Relaxed structures: Pm-3m SrTiO3(100) on Cmc21 Bi2GeO5(100)

2 cells of SrTiO3(100) on 1 of Bi2GeO5(100), with [01-1] along [001]; the film is strained by −0.6% and −2.9% in the plane and +1.3% along its normal. The learned potential PET-MAD placed the film on the substrate, for up to three pairs of terminations. DFT then relaxed up to 6 Å on each side of the interface, with the rest of the substrate held and the rest of the film rigid, and the same atoms of each slab alone.

The interface (12 Bi, 6 Ge, 60 O, 10 Sr and 10 Ti atoms), relaxed in r2SCAN+rVV10:
98
Lattice="5.356 0 0 0 5.4836 0 0 0 56" pbc="T T F"
O 4.488 0.635 7.05
O 1.809 4.865 7.047
Bi 2.648 1.027 7.941
Bi 5.326 4.469 7.936
O 0.733 0.476 9.428
O 3.412 5.013 9.426
O 3.947 2.351 10.26
O 1.27 3.139 10.258
Ge 0.226 1.696 10.547
Ge 2.904 3.795 10.546
O 0.362 1.156 12.194
O 3.04 4.335 12.192
Bi 2.695 1.226 13.192
Bi 0.017 4.258 13.192
O 4.139 0.052 14.462
O 1.461 2.69 14.492
O 4.139 2.794 14.492
O 1.461 5.431 14.462
Bi 0.017 1.516 15.762
Bi 2.695 3.968 15.762
O 3.13 1.806 16.875
O 0.452 3.678 16.875
O 1.132 0.492 18.395
Ge 2.844 1.027 18.395
Ge 0.166 4.457 18.395
O 3.81 4.992 18.395
O 3.13 1.806 19.915
O 0.452 3.678 19.915
Bi 0.017 1.516 21.028
Bi 2.695 3.968 21.028
O 4.139 0.052 22.327
O 1.461 2.69 22.298
O 4.139 2.794 22.298
O 1.461 5.431 22.327
Bi 2.695 1.226 23.597
Bi 0.017 4.258 23.597
O 0.342 1.295 24.542
O 3.018 4.19 24.544
Ge 0.299 1.663 26.239
Ge 2.979 3.821 26.239
O 1.885 2.415 26.668
O 4.562 3.069 26.67
O 4.934 0.347 27.103
O 2.259 5.141 27.102
Bi 3.183 1.085 28.673
Bi 0.502 4.38 28.73
O 1.078 0.919 29.217
O 3.753 4.56 29.214
O 2.599 2.514 30.928
O 5.285 2.996 30.9
Ti 0.893 1.408 31.167
Ti 3.566 4.088 31.175
O 4.903 0.182 31.34
O 2.224 5.32 31.346
Sr 3.596 1.353 33.106
O 0.985 1.568 33.108
O 3.676 3.929 33.109
Sr 0.919 4.146 33.105
O 2.403 0.119 35.027
O 5.083 5.373 35.032
Ti 0.939 1.401 35.089
O 2.158 2.882 35.15
Ti 3.619 4.103 35.091
O 4.834 2.611 35.153
O 0.949 1.378 37.059
Sr 3.627 1.378 37.059
Sr 0.949 4.12 37.059
O 3.627 4.12 37.059
O 2.288 0.007 39.036
O 4.966 0.007 39.036
Ti 0.949 1.378 39.036
O 2.288 2.749 39.036
O 4.966 2.749 39.036
Ti 3.627 4.12 39.036
O 0.949 1.378 41.013
Sr 3.627 1.378 41.013
Sr 0.949 4.12 41.013
O 3.627 4.12 41.013
O 2.288 0.007 42.99
O 4.966 0.007 42.99
Ti 0.949 1.378 42.99
O 2.288 2.749 42.99
O 4.966 2.749 42.99
Ti 3.627 4.12 42.99
O 0.949 1.376 44.948
Sr 3.629 1.381 44.913
Sr 0.951 4.123 44.913
O 3.627 4.118 44.948
O 2.287 0.004 46.933
O 4.965 0.004 46.933
O 2.288 2.746 46.933
O 4.965 2.746 46.933
Ti 0.952 1.38 46.975
Ti 3.63 4.122 46.975
Sr 3.631 1.383 48.719
Sr 0.953 4.124 48.719
O 0.948 1.374 48.903
O 3.626 4.116 48.903

The strained slab of Pm-3m SrTiO3(100) alone (30 O, 10 Sr and 10 Ti atoms), relaxed in r2SCAN+rVV10:
50
Lattice="5.356 0 0 0 5.4836 0 0 0 32" pbc="T T F"
O 4.979 0.014 7.131
O 2.329 2.727 7.134
O 5.005 2.759 7.132
O 2.298 5.471 7.131
Ti 0.938 1.39 7.227
Ti 3.616 4.131 7.227
Sr 3.63 1.384 8.97
Sr 0.952 4.125 8.97
O 0.959 1.376 9.088
O 3.639 4.121 9.088
O 2.464 0.174 11.063
Ti 0.95 1.384 11.08
O 4.811 2.582 11.063
O 2.134 2.914 11.063
Ti 3.63 4.128 11.08
O 5.143 5.323 11.064
O 0.956 1.38 13.033
Sr 3.634 1.38 13.033
Sr 0.956 4.122 13.033
O 3.634 4.122 13.033
O 2.295 0.009 15.011
O 4.973 0.009 15.011
Ti 0.956 1.38 15.011
O 2.295 2.751 15.011
O 4.973 2.751 15.011
Ti 3.634 4.122 15.011
O 0.956 1.38 16.988
Sr 3.634 1.38 16.988
Sr 0.956 4.122 16.988
O 3.634 4.122 16.988
O 2.295 0.009 18.965
O 4.973 0.009 18.965
Ti 0.956 1.38 18.965
O 2.295 2.751 18.965
O 4.973 2.751 18.965
Ti 3.634 4.122 18.965
O 0.956 1.378 20.922
Sr 3.637 1.383 20.888
Sr 0.959 4.125 20.888
O 3.634 4.12 20.922
O 2.295 0.006 22.907
O 4.973 0.006 22.908
Ti 0.96 1.382 22.949
O 2.295 2.748 22.908
O 4.973 2.748 22.907
Ti 3.638 4.124 22.949
Sr 3.638 1.385 24.694
Sr 0.96 4.127 24.694
O 0.956 1.377 24.878
O 3.634 4.118 24.878

The interface (12 Bi, 6 Ge, 60 O, 10 Sr and 10 Ti atoms), relaxed in r2SCAN+rVV10:
98
Lattice="5.356 0 0 0 5.4836 0 0 0 56" pbc="T T F"
O 4.488 0.635 6.815
O 1.809 4.865 6.813
Bi 2.648 1.027 7.707
Bi 5.326 4.469 7.702
O 0.733 0.476 9.194
O 3.412 5.013 9.192
O 3.947 2.351 10.026
O 1.27 3.139 10.024
Ge 0.226 1.696 10.313
Ge 2.904 3.795 10.311
O 0.362 1.156 11.96
O 3.04 4.335 11.958
Bi 2.695 1.226 12.958
Bi 0.017 4.258 12.958
O 4.139 0.052 14.228
O 1.461 5.431 14.228
O 1.461 2.69 14.258
O 4.139 2.794 14.258
Bi 0.017 1.516 15.527
Bi 2.695 3.968 15.527
O 3.13 1.806 16.641
O 0.452 3.678 16.641
O 1.132 0.492 18.161
Ge 2.844 1.027 18.161
Ge 0.166 4.457 18.161
O 3.81 4.992 18.161
O 3.13 1.806 19.681
O 0.452 3.678 19.681
Bi 0.017 1.516 20.794
Bi 2.695 3.968 20.794
O 4.139 0.052 22.093
O 1.461 2.69 22.064
O 4.139 2.794 22.064
O 1.461 5.431 22.093
Bi 2.695 1.226 23.363
Bi 0.017 4.258 23.363
O 2.982 4.282 24.306
O 0.348 1.181 24.359
Ge 0.217 1.721 26.004
Ge 2.908 3.812 25.98
O 3.949 2.372 26.312
O 1.254 3.184 26.31
O 3.476 5.048 27.034
O 0.802 0.547 27.136
Bi 5.252 4.498 28.364
Bi 2.538 1.209 28.999
O 4.542 0.715 29.383
O 1.844 4.792 29.37
O 2.403 1.482 31.286
O 5.067 3.937 31.508
Sr 5.112 1.341 31.624
Sr 2.414 4.073 31.589
O 1.055 0.003 33.376
Ti 5.096 4.064 33.352
O 3.712 5.407 33.383
Ti 2.424 1.344 33.471
O 3.808 2.628 33.502
O 1.147 2.737 33.486
O 2.417 1.281 35.395
Sr 5.103 1.32 35.436
Sr 2.424 4.072 35.428
O 5.1 4.097 35.427
Ti 2.424 1.321 37.377
O 1.085 2.692 37.377
O 3.763 2.692 37.377
Ti 5.102 4.063 37.377
O 1.085 5.434 37.377
O 3.763 5.434 37.377
O 2.424 1.321 39.354
Sr 5.102 1.321 39.354
Sr 2.424 4.063 39.354
O 5.102 4.063 39.354
Ti 2.424 1.321 41.331
O 1.085 2.692 41.331
O 3.763 2.692 41.331
Ti 5.102 4.063 41.331
O 1.085 5.434 41.331
O 3.763 5.434 41.331
O 2.424 1.321 43.308
Sr 5.102 1.321 43.308
Sr 2.424 4.063 43.308
O 5.102 4.063 43.308
Ti 2.416 1.321 45.251
O 1.091 2.693 45.271
O 3.771 2.689 45.273
Ti 5.094 4.063 45.251
O 1.093 5.431 45.273
O 3.769 5.434 45.271
O 2.427 1.32 47.24
O 5.105 4.062 47.24
Sr 5.101 1.324 47.333
Sr 2.423 4.066 47.333
Ti 2.423 1.323 49.097
Ti 5.101 4.065 49.097
O 1.089 2.691 49.2
O 3.768 2.69 49.204
O 1.09 5.432 49.204
O 3.767 5.433 49.2

The strained slab of Pm-3m SrTiO3(100) alone (30 O, 10 Sr and 10 Ti atoms), relaxed in r2SCAN+rVV10:
50
Lattice="5.356 0 0 0 5.4836 0 0 0 32" pbc="T T F"
O 2.448 1.304 7.12
O 5.125 4.045 7.121
Sr 5.125 1.306 7.273
Sr 2.446 4.047 7.273
O 0.949 0.092 9.097
Ti 2.447 1.305 9.057
O 3.946 2.515 9.097
O 1.267 2.833 9.096
Ti 5.125 4.047 9.056
O 3.627 5.258 9.097
O 2.447 1.304 11.074
Sr 5.125 1.305 11.12
Sr 2.446 4.046 11.12
O 5.125 4.046 11.075
Ti 2.447 1.305 13.044
O 1.108 2.676 13.044
O 3.786 2.676 13.044
Ti 5.125 4.047 13.044
O 1.108 5.418 13.044
O 3.786 5.418 13.044
O 2.447 1.305 15.021
Sr 5.125 1.305 15.021
Sr 2.447 4.047 15.021
O 5.125 4.047 15.021
Ti 2.447 1.305 16.998
O 1.108 2.676 16.998
O 3.786 2.676 16.998
Ti 5.125 4.047 16.998
O 1.108 5.418 16.998
O 3.786 5.418 16.998
O 2.447 1.305 18.975
Sr 5.125 1.305 18.975
Sr 2.447 4.047 18.975
O 5.125 4.047 18.975
Ti 2.439 1.304 20.918
O 1.114 2.676 20.937
O 3.794 2.672 20.939
Ti 5.117 4.046 20.918
O 1.116 5.414 20.939
O 3.792 5.418 20.937
O 2.45 1.303 22.907
O 5.128 4.045 22.907
Sr 5.124 1.307 23
Sr 2.446 4.049 23
Ti 2.446 1.306 24.764
Ti 5.124 4.048 24.764
O 1.112 2.674 24.867
O 3.791 2.673 24.871
O 1.113 5.415 24.871
O 3.79 5.416 24.867
